Relaxed crystal structures

Tl3TaS4 (I-43m), relaxed in PBE:
{"group": "I-43m", "cell": {"a": 7.843}, "sites": [["Tl", "6b", 0, 0.5, 0.5], ["Ta", "2a", 0, 0, 0], ["S", "8c", 0.1686, 0.1686, 0.1686]]}

Tl3VS4 (I-43m), relaxed in PBE:
{"group": "I-43m", "cell": {"a": 7.678}, "sites": [["Tl", "6b", 0, 0.5, 0.5], ["V", "2a", 0, 0, 0], ["S", "8c", 0.1628, 0.1628, 0.1628]]}

K3VS4 (I-43m), relaxed in PBE:
{"group": "I-43m", "cell": {"a": 7.741}, "sites": [["K", "6b", 0, 0.5, 0.5], ["V", "2a", 0, 0, 0], ["S", "8c", 0.162, 0.162, 0.162]]}

Na3VS4 (I-43m), relaxed in PBE:
{"group": "I-43m", "cell": {"a": 7.091}, "sites": [["Na", "6b", 0, 0.5, 0.5], ["V", "2a", 0, 0, 0], ["S", "8c", 0.1769, 0.1769, 0.1769]]}

Na3NbS4 (I-43m), relaxed in PBE:
{"group": "I-43m", "cell": {"a": 7.207}, "sites": [["Na", "6b", 0, 0.5, 0.5], ["Nb", "2a", 0, 0, 0], ["S", "8c", 0.184, 0.184, 0.184]]}

K3VSe4 (I-43m), relaxed in PBE:
{"group": "I-43m", "cell": {"a": 8.037}, "sites": [["K", "6b", 0, 0.5, 0.5], ["V", "2a", 0, 0, 0], ["Se", "8c", 0.1657, 0.1657, 0.1657]]}

Cs3VS4 (I-43m), relaxed in PBE:
{"group": "I-43m", "cell": {"a": 8.413}, "sites": [["Cs", "6b", 0, 0.5, 0.5], ["V", "2a", 0, 0, 0], ["S", "8c", 0.1489, 0.1489, 0.1489]]}

Li3NbS4 (I-43m), relaxed in PBE:
{"group": "I-43m", "cell": {"a": 6.776}, "sites": [["Li", "6b", 0, 0.5, 0.5], ["Nb", "2a", 0, 0, 0], ["S", "8c", 0.1948, 0.1948, 0.1948]]}

Ba3CdS4 (I-43m), relaxed in PBE:
{"group": "I-43m", "cell": {"a": 7.611}, "sites": [["Ba", "6b", 0, 0.5, 0.5], ["Cd", "2a", 0, 0, 0], ["S", "8c", 0.1995, 0.1995, 0.1995]]}

Ba3CdTe4 (I-43m), relaxed in PBE:
{"group": "I-43m", "cell": {"a": 8.393}, "sites": [["Ba", "6b", 0, 0.5, 0.5], ["Cd", "2a", 0, 0, 0], ["Te", "8c", 0.2025, 0.2025, 0.2025]]}

Ba3MgTe4 (I-43m), relaxed in PBE:
{"group": "I-43m", "cell": {"a": 8.399}, "sites": [["Ba", "6b", 0, 0.5, 0.5], ["Mg", "2a", 0, 0, 0], ["Te", "8c", 0.1993, 0.1993, 0.1993]]}

Na3NbSe4 (I-43m), relaxed in PBE:
{"group": "I-43m", "cell": {"a": 7.513}, "sites": [["Na", "6b", 0, 0.5, 0.5], ["Nb", "2a", 0, 0, 0], ["Se", "8c", 0.1866, 0.1866, 0.1866]]}
